Relaxed surfaces of Hg2ZnS3 (Cmc21)

Miller indices refer to the conventional cell with roughly a = 12.3 Å, b = 7.1 Å, c = 6.7 Å. A slab's termination, or an adsorbate's site, needn't be the most stable one. Unless it was free, the lattice is the bulk crystal's, which may come from another functional.

A (100) slab (8 Hg, 12 S and 4 Zn atoms), relaxed in r2SCAN:
24
Lattice="6.6259 0 0 0 7.0347 0 0 0 24.1647" pbc="T T F"
S 5.871 1.4 7.012
S 2.558 5.635 7.012
Hg 3.561 0.777 7.535
Hg 0.248 6.258 7.535
Zn 6.566 2.425 8.975
S 2.303 2.471 9.029
Zn 3.253 4.609 8.975
S 5.616 4.564 9.029
S 5.817 1.255 10.885
S 2.504 5.78 10.885
Hg 3.231 1.227 11.092
Hg 6.544 5.807 11.092
Hg 6.544 2.29 13.073
Hg 3.231 4.745 13.073
S 2.504 2.262 13.279
S 5.817 4.772 13.279
S 5.616 1.047 15.136
S 2.303 5.988 15.136
Zn 3.253 1.092 15.19
Zn 6.566 5.943 15.19
Hg 0.248 2.74 16.63
Hg 3.561 4.294 16.63
S 2.558 2.117 17.153
S 5.871 4.917 17.153

A (110) slab (8 Hg, 12 S and 4 Zn atoms), relaxed in r2SCAN with the first 8 atoms held:
24
Lattice="6.6259 0 0 0 7.0254 0 0 0 24.4213" pbc="T T F"
S 5.883 5.769 10.999
Hg 3.314 5.813 11.075
Hg 0.001 1.194 11.186
S 2.57 1.238 11.262
Zn 3.304 2.307 13.199
S 2.57 4.519 13.16
Hg 0.001 4.607 13.16
S 5.649 2.243 13.31
S 2.646 1.151 6.939
S 5.619 5.658 7.148
Hg 0.329 0.637 7.454
Zn 3.504 6.221 7.645
S 2.314 4.76 8.947
Zn 6.558 4.675 9.034
Hg 3.348 2.383 9.061
S 5.909 2.441 9.071
S 2.34 1.308 15.08
Zn 6.6 1.142 15.162
S 5.885 5.943 15.214
Hg 3.303 5.975 15.188
Hg 3.63 2.84 16.774
Hg 0.344 4.208 16.838
S 5.896 2.049 17.196
S 2.587 4.944 17.445

A (010) slab (12 Hg, 18 S and 6 Zn atoms), relaxed in r2SCAN:
36
Lattice="6.6259 0 0 0 12.163 0 0 0 22.6933" pbc="T T F"
S 2.262 0 6.899
S 2.601 4.252 7.101
S 2.601 7.911 7.101
Zn 0.252 0 7.847
Hg 0.314 4.041 7.878
Hg 0.314 8.122 7.878
Hg 3.197 2.008 8.047
Hg 3.197 10.155 8.047
Zn 3.225 6.081 8.386
S 5.776 1.897 8.456
S 5.776 10.266 8.456
S 5.602 6.081 8.642
S 2.255 6.081 10.544
S 2.512 1.875 10.689
S 2.512 10.288 10.689
Zn 6.52 6.081 10.82
Hg 6.611 2.024 11.006
Hg 6.611 10.139 11.006
Hg 3.299 4.057 11.688
Hg 3.299 8.106 11.688
Zn 3.207 0 11.874
S 5.825 4.207 12.004
S 5.825 7.956 12.004
S 5.568 0 12.149
S 2.289 0 14.051
S 2.463 4.184 14.238
S 2.463 7.979 14.238
Zn 6.538 0 14.307
Hg 6.51 4.074 14.646
Hg 6.51 8.089 14.646
Hg 3.627 2.04 14.816
Zn 3.565 6.081 14.846
Hg 3.627 10.123 14.816
S 5.914 1.829 15.592
S 5.914 10.334 15.592
S 5.575 6.081 15.795

A (310) slab (12 Hg, 18 S and 6 Zn atoms), relaxed in r2SCAN:
36
Lattice="6.6259 0 0 0 12.179 0 0 0 22.6403" pbc="T T F"
S 5.913 8.166 6.821
S 5.93 0.154 7.092
S 5.598 3.831 7.155
Hg 3.675 8.029 7.76
Hg 3.635 0.079 7.857
Zn 3.514 3.999 7.914
Hg 6.498 6 7.918
Hg 6.536 10.173 8.238
Zn 6.52 2.04 8.3
S 2.276 2.144 8.418
S 2.452 5.945 8.408
S 2.501 10.129 8.611
S 5.787 1.994 10.543
S 5.833 6.258 10.625
S 5.591 9.974 10.714
Hg 3.212 1.948 10.913
Hg 3.313 6.18 10.948
Zn 3.238 10.104 10.851
Hg 6.524 4.115 11.727
Hg 0 12.062 11.693
Zn 6.551 8.138 11.789
S 2.278 8.268 11.926
S 2.52 11.984 12.015
S 2.474 4.068 12.097
S 5.814 8.113 14.029
S 5.765 0.118 14.232
S 5.589 3.919 14.223
Zn 3.207 4.023 14.34
Hg 3.223 8.069 14.402
Hg 3.185 0.062 14.722
Zn 0.201 2.064 14.726
Hg 0.322 5.984 14.783
Hg 0.362 10.213 14.881
S 2.285 2.231 15.485
S 2.617 5.909 15.548
S 2.6 10.076 15.82
